Relaxed structures from a DFT study of Zr at the coincidence interface of Ru(0001) with β-Si3N4(0001)

They can include metastable forms and reference structures, such as a clean host or a free molecule. Learned potentials proposed many of the starting structures, and made any amorphous part.

A slab (N96Ru150Si72Zr), relaxed in r2SCAN with the first 67 atoms held:
319
Lattice="13.5215 0 0 -6.7608 11.71 0 0 0 35.77" pbc="T T F"
N 11.282 1.07 15.294
N 2.063 1.39 15.295
N 6.953 1.432 15.294
N 4.525 4.998 15.295
N 0.169 5.326 15.295
N 8.827 5.316 15.28
N -2.257 8.893 15.28
N 2.044 9.211 15.294
N 6.948 9.215 15.28
Si 5.221 1.648 15.429
Si -1.186 2.462 15.429
Si 9.543 3.704 15.356
Si -1.563 5.524 15.421
Si 5.563 6.399 15.421
Si 2.723 7.604 15.429
Si 5.194 9.401 15.356
Si -1.219 10.318 15.356
Si -4.003 11.5 15.421
N 4.496 0.027 15.486
N -2.228 3.9 15.486
N 4.488 7.787 15.486
N 9.013 0.001 16.692
Si 10.805 0.17 16.692
Si 7.971 1.469 16.692
N 8.974 2.833 16.679
N 2.252 3.904 16.69
Si 8.375 6.158 16.708
N -4.508 7.808 16.66
Si -2.761 8.08 16.708
Si 7.904 9.185 16.708
Si 1.502 10.075 16.692
N -0.181 10.261 16.679
N 4.724 10.329 16.679
Si 1.597 2.174 16.758
N -0.166 2.264 16.848
N 4.882 2.631 16.848
Si 4.079 4.202 16.758
Si 1.082 5.337 16.758
N 2.041 6.818 16.848
N -2.109 6.414 16.856
N 6.606 6.427 16.856
N -4.501 10.583 16.856
Ru -3.128 5.488 18.645
Ru 6.313 7.772 18.645
Ru -3.189 10.163 18.645
Ru 2.24 0.791 18.666
Ru -0.457 0.888 18.69
Ru 6.22 3.066 18.69
Ru 9.002 3.11 18.708
Ru 4.955 5.45 18.666
Ru 7.588 5.405 18.734
Ru -0.438 5.472 18.666
Ru -1.716 7.775 18.734
Ru 0.995 7.76 18.69
Ru -0.434 10.147 18.708
Ru -5.877 10.243 18.734
Ru 4.95 10.166 18.708
Ru 4.944 0.763 18.763
Ru 3.578 3.05 18.85
Ru -1.814 3.144 18.763
Ru 0.849 3.183 18.85
Ru 2.329 5.48 18.85
Ru -4.508 7.808 18.815
Ru 3.627 7.806 18.763
Ru 7.614 0.785 18.866
Ru 10.392 0.82 18.866
Ru 2.272 10.108 18.866
Si 5.234 1.633 6.471
Si 9.398 3.697 6.461
N 11.236 3.946 6.485
N 4.479 7.824 6.505
N -2.254 11.669 6.464
N 11.232 1.109 6.725
N 2.098 1.437 6.714
N 0.192 5.373 6.712
N -2.212 8.833 6.693
N 2.016 9.238 6.684
N 6.962 9.154 6.691
N 6.915 1.517 6.849
N 4.806 4.907 6.773
N 8.469 5.152 6.786
Si 2.846 0.033 6.925
Si 12.042 2.48 6.94
Zr 6.811 3.664 6.854
Si 2.776 7.861 6.948
Si 5.383 9.282 6.927
Si -1.45 10.225 6.939
Si -1.397 5.343 6.954
Si 5.351 6.426 7.013
Si 1.54 2.306 8.035
N 2.262 3.933 8.036
N -4.489 7.809 8.037
Si -2.732 7.996 8.046
Si 7.988 9.23 8.036
Si 10.768 0.201 8.054
Si 7.983 1.327 8.131
N -0.237 2.539 8.134
N 4.839 2.554 8.133
N 8.867 2.882 8.127
Si 3.998 4.096 8.092
Si 1.193 5.339 8.052
Si 8.323 6.223 8.094
N 2.335 6.736 8.146
Si 1.522 10.08 8.057
N -0.235 10.348 8.14
N 4.71 10.262 8.135
N -4.475 10.658 8.132
N 2.27 11.663 8.088
N -2.112 6.327 8.156
N 6.54 6.453 8.225
N 4.485 0.018 9.52
Si 9.458 3.726 9.546
N 11.246 3.882 9.525
N 11.289 1.004 9.57
N 1.979 1.448 9.559
N 6.998 1.402 9.61
Si 5.258 1.629 9.566
Si -1.222 2.452 9.61
N 4.519 4.945 9.589
N 8.751 5.347 9.575
N 0.232 5.382 9.572
Si -1.542 5.507 9.615
Si 2.736 7.636 9.631
N 4.51 7.824 9.555
N -2.222 8.818 9.562
N 1.969 9.217 9.569
N 7.014 9.282 9.553
Si 5.261 9.444 9.606
Si -1.228 10.283 9.601
Si -4.039 11.555 9.602
Si 5.533 6.381 9.677
Si 10.769 0.187 11.01
Si 7.977 1.426 11.028
Si 1.53 2.297 11.006
N -0.232 2.471 11.039
N 4.749 2.477 11.026
N 8.999 2.875 11.01
N 2.251 3.908 11.008
Si 4.008 4.082 11.02
Si 1.209 5.332 11.011
Si 8.306 6.205 11.016
N -2.032 6.37 11.041
N 2.252 6.767 11.048
N -4.505 7.816 10.994
Si -2.747 7.993 10.995
Si 7.984 9.245 10.996
Si 1.528 10.096 11.007
N -0.234 10.281 11.023
N 4.743 10.283 11.024
N -4.516 10.688 11.033
N 2.257 11.705 11.023
N 6.538 6.377 11.075
N 11.289 1.032 12.449
N 2.008 1.427 12.45
N 8.776 5.33 12.445
N -2.237 8.838 12.438
N 2.003 9.223 12.448
N 6.988 9.26 12.435
N 4.502 0.006 12.485
N 6.984 1.457 12.462
Si 5.224 1.623 12.487
Si -1.212 2.476 12.496
Si 9.511 3.717 12.453
N -2.252 3.906 12.486
N 4.524 4.933 12.462
N 0.223 5.358 12.456
Si -1.539 5.519 12.495
Si 5.544 6.375 12.517
Si 2.744 7.619 12.504
N 4.505 7.803 12.494
Si 5.226 9.42 12.468
Si -1.219 10.287 12.465
Si -4.013 11.532 12.489
N 9.014 0.001 13.915
Si 10.776 0.183 13.884
Si 7.977 1.44 13.889
Si 1.537 2.286 13.894
N -0.22 2.465 13.938
N 4.734 2.482 13.937
N 9.022 2.869 13.888
N 2.251 3.904 13.916
Si 4.01 4.09 13.899
Si 1.207 5.331 13.896
Si 8.3 6.197 13.878
N -2.031 6.381 13.937
N 6.541 6.377 13.946
N 2.24 6.764 13.941
N -4.508 7.81 13.89
Si -2.752 7.994 13.873
Si 7.976 9.238 13.873
Si 1.527 10.095 13.884
N -0.234 10.283 13.891
N 4.732 10.273 13.891
N -4.511 10.67 13.932
Ru 0.914 1.539 20.808
Ru 3.59 1.502 20.829
Ru 6.286 1.566 20.815
Ru 11.733 1.576 20.816
Ru -0.495 3.943 20.829
Ru 4.968 3.925 20.808
Ru 7.648 3.887 20.795
Ru 10.34 3.92 20.768
Ru 0.873 6.242 20.807
Ru 9.008 6.203 20.791
Ru 3.66 6.261 20.828
Ru -3.117 8.603 20.791
Ru -0.434 8.584 20.795
Ru 2.259 8.563 20.817
Ru 4.985 8.6 20.769
Ru 7.627 8.61 20.79
Ru -1.807 10.896 20.767
Ru 6.304 10.946 20.793
Ru 8.991 1.581 20.888
Ru 2.252 3.902 20.853
Ru -1.828 6.235 20.871
Ru 6.312 6.271 20.871
Ru -4.49 10.912 20.87
Ru 0.893 10.898 20.888
Ru 3.634 10.937 20.889
Ru 2.248 0.775 22.945
Ru 0.883 3.119 22.949
Ru 3.617 3.112 22.948
Ru -0.456 5.472 22.944
Ru 2.256 5.483 22.948
Ru 4.963 5.466 22.944
Ru 7.664 5.462 22.939
Ru 10.348 5.461 22.947
Ru -1.802 7.812 22.941
Ru 6.311 7.825 22.947
Ru -3.144 10.141 22.947
Ru 7.656 10.15 22.94
Ru 4.962 0.765 22.965
Ru 7.645 0.777 22.958
Ru 10.369 0.797 22.958
Ru 13.065 0.785 22.954
Ru 6.306 3.119 22.953
Ru 9.012 3.145 22.954
Ru 11.701 3.129 22.964
Ru -4.509 7.808 22.959
Ru 0.906 7.81 22.953
Ru 3.616 7.82 22.965
Ru -0.471 10.139 22.955
Ru 2.265 10.141 22.957
Ru 4.976 10.141 22.955
Ru 0.903 1.563 25.111
Ru 3.601 1.561 25.109
Ru 6.306 1.564 25.114
Ru 9.011 1.562 25.114
Ru 11.721 1.562 25.115
Ru -0.451 3.905 25.109
Ru 2.252 3.903 25.088
Ru 4.954 3.905 25.111
Ru 7.658 3.905 25.107
Ru 10.361 3.907 25.112
Ru -1.807 6.245 25.115
Ru 0.898 6.241 25.111
Ru 3.605 6.242 25.11
Ru 6.31 6.248 25.114
Ru 9.01 6.244 25.103
Ru -3.155 8.585 25.102
Ru -0.453 8.584 25.107
Ru 2.25 8.581 25.114
Ru 4.96 8.589 25.113
Ru 7.661 8.589 25.102
Ru -4.507 10.925 25.116
Ru -1.806 10.924 25.113
Ru 0.901 10.927 25.115
Ru 3.604 10.929 25.115
Ru 6.311 10.93 25.109
Ru -0.45 0.78 27.248
Ru 2.252 0.78 27.237
Ru 4.955 0.778 27.25
Ru 7.66 0.779 27.24
Ru 10.364 0.779 27.241
Ru 0.899 3.122 27.241
Ru 3.603 3.12 27.241
Ru 6.307 3.123 27.248
Ru 9.011 3.123 27.241
Ru -0.453 5.462 27.237
Ru 2.252 5.463 27.24
Ru 4.956 5.463 27.236
Ru 7.662 5.465 27.239
Ru 10.362 5.465 27.242
Ru -1.807 7.806 27.24
Ru 0.898 7.803 27.249
Ru 6.311 7.806 27.242
Ru -3.158 10.144 27.242
Ru -0.452 10.145 27.241
Ru 2.252 10.146 27.242
Ru 4.958 10.148 27.241
Ru 7.661 10.145 27.24
Ru 11.716 3.123 27.251
Ru 3.606 7.805 27.251
Ru 9.012 7.805 27.253
Ru 0.899 1.564 29.289
Ru 3.604 1.558 29.288
Ru 6.309 1.562 29.288
Ru 9.012 1.559 29.288
Ru 11.718 1.558 29.288
Ru -0.453 3.901 29.288
Ru 2.253 3.901 29.281
Ru 4.953 3.899 29.288
Ru 7.661 3.902 29.287
Ru 10.363 3.904 29.287
Ru -1.804 6.243 29.293
Ru 0.903 6.242 29.288
Ru 3.604 6.244 29.288
Ru 6.307 6.243 29.293
Ru 9.012 6.244 29.29
Ru -3.157 8.585 29.29
Ru -0.454 8.586 29.288
Ru 2.25 8.583 29.288
Ru 4.959 8.587 29.288
Ru 7.66 8.585 29.29
Ru -4.51 10.93 29.294
Ru -1.806 10.925 29.288
Ru 0.9 10.928 29.288
Ru 3.603 10.929 29.289
Ru 6.309 10.925 29.287

A slab (N96Ru149Si72Zr), relaxed in r2SCAN with the first 67 atoms held:
318
Lattice="13.5215 0 0 -6.7608 11.71 0 0 0 35.77" pbc="T T F"
N 11.282 1.07 15.294
N 2.063 1.39 15.295
N 6.953 1.432 15.294
N 4.525 4.998 15.295
N 0.169 5.326 15.295
N 8.827 5.316 15.28
N -2.257 8.893 15.28
N 2.044 9.211 15.294
N 6.948 9.215 15.28
Si 5.221 1.648 15.429
Si -1.186 2.462 15.429
Si 9.543 3.704 15.356
Si -1.563 5.524 15.421
Si 5.563 6.399 15.421
Si 2.723 7.604 15.429
Si 5.194 9.401 15.356
Si -1.219 10.318 15.356
Si -4.003 11.5 15.421
N 4.496 0.027 15.486
N -2.228 3.9 15.486
N 4.488 7.787 15.486
N 9.013 0.001 16.692
Si 10.805 0.17 16.692
Si 7.971 1.469 16.692
N 8.974 2.833 16.679
N 2.252 3.904 16.69
Si 8.375 6.158 16.708
N -4.508 7.808 16.66
Si -2.761 8.08 16.708
Si 7.904 9.185 16.708
Si 1.502 10.075 16.692
N -0.181 10.261 16.679
N 4.724 10.329 16.679
Si 1.597 2.174 16.758
N -0.166 2.264 16.848
N 4.882 2.631 16.848
Si 4.079 4.202 16.758
Si 1.082 5.337 16.758
N 2.041 6.818 16.848
N -2.109 6.414 16.856
N 6.606 6.427 16.856
N -4.501 10.583 16.856
Ru -3.128 5.488 18.645
Ru 6.313 7.772 18.645
Ru -3.189 10.163 18.645
Ru 2.24 0.791 18.666
Ru -0.457 0.888 18.69
Ru 6.22 3.066 18.69
Ru 9.002 3.11 18.708
Ru 4.955 5.45 18.666
Ru 7.588 5.405 18.734
Ru -0.438 5.472 18.666
Ru -1.716 7.775 18.734
Ru 0.995 7.76 18.69
Ru -0.434 10.147 18.708
Ru -5.877 10.243 18.734
Ru 4.95 10.166 18.708
Ru 4.944 0.763 18.763
Ru 3.578 3.05 18.85
Ru -1.814 3.144 18.763
Ru 0.849 3.183 18.85
Ru 2.329 5.48 18.85
Ru -4.508 7.808 18.815
Ru 3.627 7.806 18.763
Ru 7.614 0.785 18.866
Ru 10.392 0.82 18.866
Ru 2.272 10.108 18.866
N 4.504 0.002 6.498
N -2.253 3.906 6.498
N 4.506 7.806 6.498
N 11.256 1.064 6.698
N 2.05 1.436 6.705
N 6.972 1.412 6.698
N 4.491 4.963 6.705
N 0.216 5.314 6.705
N 8.81 5.338 6.692
N -2.268 8.867 6.692
N 2.051 9.238 6.698
N 6.976 9.219 6.692
Si 2.809 0.046 6.943
Si 5.39 1.449 6.944
Si 12.079 2.415 6.944
Si 9.569 3.949 6.932
Si -1.367 5.352 6.943
Si 5.316 6.315 6.943
Si 2.81 7.849 6.944
Si 5.393 9.256 6.932
Si -1.444 10.219 6.932
Si 10.763 0.187 8.047
Si 7.978 1.423 8.048
Si 8.298 6.202 8.044
Si -2.76 7.992 8.044
Si 7.98 9.23 8.044
Si 1.539 10.103 8.047
N 9.013 0.001 8.076
Si 1.538 2.299 8.056
N 9.059 2.851 8.138
N 2.252 3.905 8.086
Si 4.001 4.089 8.056
Si 1.219 5.327 8.056
N -2.063 6.343 8.149
N 6.522 6.423 8.149
N -4.508 7.808 8.069
N 4.698 10.246 8.138
N -0.238 10.326 8.138
N -4.462 10.658 8.149
N 4.696 2.439 8.153
N -0.238 2.521 8.153
N 2.3 6.753 8.153
N 4.505 0.001 9.551
N 11.295 1.003 9.567
N 1.978 1.429 9.575
N 7.005 1.475 9.567
Si 5.248 1.623 9.621
Si -1.221 2.452 9.621
Si 9.491 3.737 9.605
N -2.255 3.905 9.551
N 4.534 4.905 9.575
N 8.739 5.333 9.561
N 0.245 5.381 9.575
Si -1.512 5.526 9.619
Si 5.539 6.354 9.619
Si 2.731 7.639 9.621
N 4.507 7.807 9.551
N -2.228 8.808 9.561
N 1.98 9.235 9.567
N 7.007 9.283 9.561
Si 5.249 9.43 9.605
Si -1.222 10.257 9.605
Si -4.031 11.544 9.619
N 9.013 0.001 11.018
Si 10.769 0.186 11.004
Si 7.976 1.429 11.004
Si 1.534 2.293 11.012
N -0.229 2.471 11.048
N 4.735 2.473 11.048
N 9.012 2.868 11.025
N 2.252 3.905 11.024
Si 4.008 4.088 11.012
Si 1.216 5.333 11.012
Si 8.294 6.198 10.997
N -2.024 6.376 11.045
N 6.531 6.372 11.045
N 2.251 6.771 11.048
N -4.508 7.808 11.004
Si -2.755 7.99 10.997
Si 7.979 9.236 10.997
Si 1.534 10.099 11.004
N -0.229 10.276 11.025
N 4.735 10.279 11.025
N -4.511 10.676 11.045
N 11.289 1.031 12.449
N 6.984 1.457 12.449
N 8.771 5.327 12.439
N -2.239 8.838 12.439
N 2.006 9.225 12.449
N 6.986 9.258 12.439
N 4.503 0.003 12.496
N 2.009 1.422 12.457
Si 5.223 1.619 12.5
Si -1.212 2.475 12.5
Si 9.512 3.72 12.466
N -2.252 3.906 12.496
N 4.525 4.935 12.457
N 0.224 5.358 12.457
Si -1.535 5.52 12.496
Si 5.546 6.377 12.495
Si 2.747 7.62 12.5
N 4.506 7.804 12.496
Si 5.224 9.419 12.466
Si -1.218 10.284 12.466
Si -4.014 11.527 12.496
N 9.013 0.001 13.916
Si 10.776 0.182 13.881
Si 7.975 1.437 13.881
Si 1.538 2.287 13.894
N -0.219 2.464 13.943
N 4.736 2.485 13.943
N 9.019 2.868 13.893
N 2.252 3.905 13.922
Si 4.011 4.094 13.894
Si 1.209 5.333 13.894
Si 8.296 6.196 13.872
N -2.031 6.381 13.939
N 6.539 6.376 13.939
N 2.241 6.765 13.943
N -4.508 7.808 13.895
Si -2.753 7.993 13.872
Si 7.975 9.235 13.872
Si 1.528 10.094 13.881
N -0.233 10.283 13.893
N 4.732 10.273 13.893
N -4.511 10.667 13.939
Ru 0.914 1.539 20.806
Ru 3.591 1.503 20.829
Ru 6.285 1.568 20.816
Ru 11.734 1.576 20.815
Ru -0.496 3.942 20.828
Ru 4.969 3.926 20.808
Ru 7.648 3.887 20.794
Ru 10.34 3.92 20.767
Ru 0.874 6.242 20.806
Ru 9.007 6.203 20.791
Ru 3.662 6.261 20.83
Ru -3.118 8.603 20.791
Ru -0.434 8.584 20.795
Ru 2.261 8.562 20.818
Ru 4.985 8.599 20.768
Ru 7.627 8.609 20.79
Ru -1.806 10.896 20.767
Ru 6.303 10.945 20.792
Ru 8.99 1.581 20.887
Ru 2.252 3.902 20.852
Ru -1.829 6.235 20.871
Ru 6.313 6.271 20.886
Ru -4.489 10.911 20.87
Ru 0.892 10.897 20.887
Ru 3.633 10.935 20.889
Ru 2.248 0.774 22.941
Ru 0.884 3.12 22.947
Ru 3.618 3.11 22.948
Ru -0.457 5.473 22.94
Ru 2.254 5.485 22.947
Ru 4.966 5.466 22.948
Ru 7.661 5.462 22.943
Ru 10.349 5.462 22.947
Ru -1.803 7.813 22.942
Ru -3.144 10.14 22.947
Ru 7.657 10.15 22.941
Ru 4.963 0.764 22.965
Ru 7.644 0.776 22.959
Ru 10.368 0.796 22.955
Ru 13.065 0.782 22.952
Ru 6.306 3.12 22.967
Ru 9.01 3.143 22.953
Ru 11.699 3.13 22.962
Ru 0.906 7.811 22.954
Ru 3.616 7.817 22.976
Ru 6.31 7.824 22.95
Ru 9.012 7.806 22.97
Ru -0.472 10.138 22.957
Ru 2.263 10.14 22.959
Ru 4.974 10.141 22.956
Ru 0.902 1.562 25.103
Ru 3.601 1.557 25.105
Ru 6.306 1.567 25.124
Ru 9.011 1.558 25.11
Ru 11.722 1.561 25.107
Ru -0.451 3.906 25.101
Ru 2.253 3.903 25.082
Ru 4.958 3.904 25.105
Ru 7.655 3.906 25.102
Ru 10.36 3.908 25.106
Ru -1.805 6.246 25.113
Ru 0.896 6.242 25.109
Ru 3.608 6.245 25.104
Ru 6.31 6.248 25.149
Ru 9.006 6.248 25.097
Ru -3.159 8.583 25.11
Ru -0.454 8.585 25.11
Ru 2.255 8.579 25.122
Ru 4.96 8.583 25.107
Ru 7.662 8.583 25.095
Ru -4.505 10.925 25.112
Ru -1.805 10.921 25.114
Ru 0.899 10.924 25.117
Ru 3.602 10.93 25.111
Ru 6.311 10.927 25.104
Ru -0.45 0.779 27.237
Ru 2.251 0.78 27.224
Ru 7.662 0.775 27.241
Ru 10.366 0.78 27.228
Ru 0.899 3.12 27.23
Ru 3.599 3.114 27.23
Ru 9.016 3.116 27.231
Ru 11.716 3.121 27.24
Ru -3.153 5.462 27.232
Ru -0.453 5.46 27.226
Ru 2.246 5.46 27.23
Ru 4.963 5.465 27.247
Ru -1.806 7.803 27.242
Ru -3.159 10.144 27.244
Ru -0.453 10.143 27.246
Ru 2.252 10.147 27.243
Ru -5.858 10.151 27.229
Ru 4.955 10.154 27.231
Ru 4.954 0.774 27.25
Ru 6.306 3.133 27.266
Ru 7.654 5.467 27.254
Ru 0.896 7.8 27.25
Ru 3.616 7.796 27.27
Ru 6.311 7.798 27.256
Ru 9.001 7.796 27.273
Ru 9.013 1.55 29.289
Ru 0.893 1.567 29.278
Ru 3.603 1.55 29.288
Ru 6.309 1.567 29.299
Ru 11.724 1.562 29.278
Ru 4.917 3.822 29.298
Ru 7.698 3.821 29.299
Ru -0.452 3.892 29.277
Ru 2.254 3.899 29.267
Ru 10.361 3.9 29.274
Ru -1.802 6.243 29.294
Ru 0.901 6.242 29.289
Ru 3.522 6.247 29.301
Ru 9.097 6.248 29.304
Ru -3.161 8.582 29.303
Ru -0.454 8.591 29.289
Ru 2.255 8.58 29.3
Ru 4.909 8.657 29.3
Ru 7.708 8.656 29.302
Ru -4.505 10.934 29.293
Ru -1.804 10.919 29.288
Ru 0.898 10.922 29.288
Ru 3.598 10.933 29.289
Ru 6.309 10.92 29.274
Zr 6.312 6.246 29.676

A slab (N96Ru150Si72Zr), relaxed in r2SCAN with the first 67 atoms held:
319
Lattice="13.5215 0 0 -6.7608 11.71 0 0 0 35.77" pbc="T T F"
N 11.282 1.07 15.294
N 2.063 1.39 15.295
N 6.953 1.432 15.294
N 4.525 4.998 15.295
N 0.169 5.326 15.295
N 8.827 5.316 15.28
N -2.257 8.893 15.28
N 2.044 9.211 15.294
N 6.948 9.215 15.28
Si 5.221 1.648 15.429
Si -1.186 2.462 15.429
Si 9.543 3.704 15.356
Si -1.563 5.524 15.421
Si 5.563 6.399 15.421
Si 2.723 7.604 15.429
Si 5.194 9.401 15.356
Si -1.219 10.318 15.356
Si -4.003 11.5 15.421
N 4.496 0.027 15.486
N -2.228 3.9 15.486
N 4.488 7.787 15.486
N 9.013 0.001 16.692
Si 10.805 0.17 16.692
Si 7.971 1.469 16.692
N 8.974 2.833 16.679
N 2.252 3.904 16.69
Si 8.375 6.158 16.708
N -4.508 7.808 16.66
Si -2.761 8.08 16.708
Si 7.904 9.185 16.708
Si 1.502 10.075 16.692
N -0.181 10.261 16.679
N 4.724 10.329 16.679
Si 1.597 2.174 16.758
N -0.166 2.264 16.848
N 4.882 2.631 16.848
Si 4.079 4.202 16.758
Si 1.082 5.337 16.758
N 2.041 6.818 16.848
N -2.109 6.414 16.856
N 6.606 6.427 16.856
N -4.501 10.583 16.856
Ru -3.128 5.488 18.645
Ru 6.313 7.772 18.645
Ru -3.189 10.163 18.645
Ru 2.24 0.791 18.666
Ru -0.457 0.888 18.69
Ru 6.22 3.066 18.69
Ru 9.002 3.11 18.708
Ru 4.955 5.45 18.666
Ru 7.588 5.405 18.734
Ru -0.438 5.472 18.666
Ru -1.716 7.775 18.734
Ru 0.995 7.76 18.69
Ru -0.434 10.147 18.708
Ru -5.877 10.243 18.734
Ru 4.95 10.166 18.708
Ru 4.944 0.763 18.763
Ru 3.578 3.05 18.85
Ru -1.814 3.144 18.763
Ru 0.849 3.183 18.85
Ru 2.329 5.48 18.85
Ru -4.508 7.808 18.815
Ru 3.627 7.806 18.763
Ru 7.614 0.785 18.866
Ru 10.392 0.82 18.866
Ru 2.272 10.108 18.866
Zr 6.84 11.415 5.943
N 4.441 0.032 6.503
N 11.251 3.889 6.516
N 4.516 7.799 6.505
Si 5.157 9.522 6.589
Si -4.153 11.459 6.623
N 11.701 0.933 6.742
N 6.937 1.448 6.704
N 4.514 4.95 6.712
N 0.195 5.267 6.692
N 8.793 5.349 6.679
N -2.246 8.88 6.691
N 2.058 9.214 6.69
N 1.564 1.157 6.811
N 6.917 9.588 6.836
Si 9.547 3.965 6.942
Si -1.383 5.364 6.948
Si 2.836 7.831 6.933
Si -1.481 10.273 6.93
Si 5.35 1.42 6.965
Si -1.379 2.489 7.035
Si 5.285 6.335 6.966
N 9.048 0.034 7.996
Si 7.964 1.427 8.032
N 2.248 3.861 8.031
Si 1.217 5.305 8.042
Si 8.278 6.209 8.041
N 8.994 7.811 8.033
Si -2.766 8.02 8.033
Si 1.552 10.109 8.017
Si 10.808 0.15 8.073
Si 1.496 2.27 8.113
N 9.092 2.837 8.128
Si 4.005 4.078 8.053
N -2.076 6.352 8.146
N 6.517 6.453 8.148
N 2.287 6.734 8.139
Si 8.009 9.259 8.131
N -0.233 10.355 8.119
N 4.651 2.42 8.161
N 4.636 10.23 8.171
N -4.408 10.614 8.2
N -0.24 2.645 8.261
N 1.969 9.239 9.549
N 4.53 -0.001 9.569
N 11.299 1.028 9.565
N 1.989 1.418 9.586
N 7.01 1.486 9.558
Si 5.243 1.617 9.625
Si 9.483 3.746 9.612
N 11.25 3.929 9.576
N 4.531 4.9 9.57
N 8.724 5.333 9.551
N 0.245 5.383 9.566
Si -1.512 5.544 9.623
Si 5.528 6.361 9.62
Si 2.716 7.635 9.609
N 4.484 7.791 9.554
N -2.218 8.807 9.557
N 6.988 9.262 9.58
Si 5.223 9.414 9.566
Si -1.207 10.261 9.596
Si -4.002 11.527 9.593
Si -1.237 2.491 9.686
N 9.016 0.002 10.995
Si 10.774 0.175 11.001
Si 7.976 1.429 10.998
Si 1.542 2.289 11.023
N 9.009 2.87 11.025
N 2.251 3.905 11.011
Si 4.009 4.087 11.011
Si 1.214 5.336 11.009
Si 8.287 6.204 10.995
N -2.022 6.384 11.048
N 6.526 6.37 11.044
N 2.239 6.775 11.044
N -4.509 7.812 10.993
Si -2.754 7.999 10.995
Si 7.975 9.247 11.008
Si 1.536 10.095 10.994
N -0.223 10.273 11.024
N 4.739 10.274 11.018
N -4.505 10.679 11.048
N -0.225 2.476 11.082
N 4.738 2.474 11.051
N 11.287 1.029 12.448
N 6.986 1.455 12.445
N 8.77 5.33 12.435
N -2.238 8.841 12.439
N 2.009 9.228 12.443
N 6.986 9.26 12.446
N 4.506 0.004 12.501
N 2.014 1.423 12.464
Si 5.224 1.618 12.501
Si -1.214 2.473 12.522
Si 9.51 3.723 12.468
N -2.253 3.906 12.502
N 4.521 4.936 12.456
N 0.223 5.356 12.456
Si -1.535 5.522 12.498
Si 5.543 6.379 12.495
Si 2.746 7.621 12.495
N 4.505 7.804 12.496
Si 5.223 9.422 12.459
Si -1.215 10.286 12.463
Si -4.011 11.523 12.494
N 9.013 0 13.911
Si 10.775 0.178 13.882
Si 7.975 1.436 13.88
Si 1.541 2.288 13.898
N 4.738 2.486 13.943
N 9.017 2.868 13.893
N 2.252 3.906 13.92
Si 4.011 4.095 13.894
Si 1.209 5.335 13.893
Si 8.296 6.197 13.871
N -2.031 6.382 13.939
N 6.538 6.375 13.938
N 2.24 6.767 13.94
N -4.508 7.808 13.892
Si -2.753 7.995 13.871
Si 7.976 9.237 13.874
Si 1.528 10.092 13.878
N -0.232 10.281 13.893
N 4.732 10.272 13.892
N -4.51 10.667 13.941
N -0.217 2.464 13.953
Ru 0.915 1.535 20.807
Ru 3.591 1.499 20.829
Ru 6.286 1.562 20.815
Ru 11.734 1.572 20.816
Ru -0.495 3.939 20.829
Ru 4.968 3.922 20.808
Ru 7.649 3.884 20.795
Ru 10.34 3.916 20.769
Ru 0.874 6.238 20.807
Ru 9.009 6.199 20.79
Ru 3.661 6.258 20.828
Ru -3.117 8.6 20.791
Ru -0.433 8.581 20.795
Ru 2.26 8.56 20.817
Ru 4.986 8.597 20.769
Ru 7.627 8.606 20.791
Ru -1.806 10.893 20.767
Ru 6.304 10.942 20.794
Ru 8.991 1.577 20.888
Ru 2.252 3.898 20.854
Ru -1.828 6.231 20.871
Ru 6.312 6.267 20.871
Ru -4.489 10.908 20.87
Ru 0.894 10.894 20.888
Ru 3.635 10.933 20.889
Ru 2.249 0.767 22.944
Ru 0.884 3.111 22.949
Ru 3.618 3.104 22.948
Ru -0.455 5.465 22.944
Ru 2.257 5.476 22.948
Ru 4.965 5.459 22.944
Ru 7.665 5.455 22.939
Ru 10.349 5.453 22.946
Ru -1.801 7.805 22.941
Ru 6.313 7.818 22.948
Ru -3.143 10.133 22.947
Ru 7.657 10.143 22.941
Ru 4.963 0.758 22.965
Ru 7.646 0.77 22.958
Ru 10.37 0.79 22.958
Ru 13.066 0.777 22.954
Ru 6.307 3.111 22.954
Ru 9.013 3.138 22.954
Ru 11.702 3.121 22.965
Ru 0.907 7.802 22.953
Ru 3.617 7.812 22.965
Ru 9.014 7.8 22.959
Ru -0.47 10.131 22.954
Ru 2.266 10.134 22.957
Ru 4.977 10.133 22.955
Ru 3.603 1.55 25.109
Ru 0.905 1.552 25.111
Ru 6.307 1.553 25.115
Ru 9.013 1.551 25.114
Ru 11.723 1.55 25.116
Ru -0.449 3.894 25.11
Ru 2.254 3.892 25.088
Ru 4.955 3.893 25.111
Ru 7.66 3.894 25.107
Ru 10.363 3.896 25.112
Ru -1.805 6.234 25.115
Ru 0.9 6.23 25.112
Ru 3.607 6.231 25.11
Ru 6.312 6.236 25.115
Ru 9.012 6.233 25.103
Ru -3.153 8.574 25.102
Ru -0.451 8.573 25.107
Ru 2.252 8.57 25.114
Ru 4.962 8.578 25.113
Ru 7.663 8.578 25.103
Ru -4.505 10.914 25.116
Ru -1.804 10.912 25.113
Ru 0.903 10.915 25.115
Ru 3.606 10.918 25.116
Ru 6.313 10.918 25.109
Ru 2.254 0.766 27.237
Ru 7.663 0.765 27.24
Ru 10.367 0.765 27.241
Ru 13.074 0.766 27.248
Ru 0.902 3.108 27.241
Ru 3.606 3.106 27.241
Ru 6.309 3.109 27.248
Ru 9.013 3.109 27.241
Ru -0.451 5.449 27.237
Ru 2.254 5.449 27.24
Ru 4.958 5.449 27.236
Ru 7.664 5.451 27.24
Ru 10.364 5.452 27.242
Ru -1.805 7.792 27.24
Ru 0.9 7.789 27.249
Ru 6.313 7.793 27.242
Ru -3.155 10.13 27.242
Ru -0.45 10.131 27.241
Ru 2.254 10.133 27.242
Ru 4.96 10.135 27.241
Ru 7.663 10.131 27.24
Ru 4.957 0.764 27.25
Ru 11.718 3.109 27.251
Ru 3.608 7.791 27.251
Ru 9.015 7.791 27.253
Ru 0.901 1.548 29.289
Ru 3.607 1.543 29.288
Ru 6.311 1.547 29.288
Ru 9.014 1.544 29.289
Ru 11.721 1.543 29.288
Ru -0.451 3.886 29.288
Ru 2.255 3.886 29.281
Ru 4.955 3.884 29.288
Ru 7.664 3.887 29.287
Ru 10.365 3.889 29.288
Ru -1.801 6.228 29.294
Ru 0.905 6.227 29.288
Ru 3.606 6.229 29.288
Ru 6.309 6.228 29.293
Ru 9.014 6.229 29.29
Ru -3.154 8.57 29.29
Ru -0.452 8.571 29.288
Ru 2.252 8.568 29.288
Ru 4.962 8.572 29.289
Ru 7.663 8.57 29.29
Ru -4.507 10.914 29.294
Ru -1.804 10.91 29.288
Ru 0.903 10.913 29.288
Ru 3.605 10.914 29.289
Ru 6.312 10.911 29.287
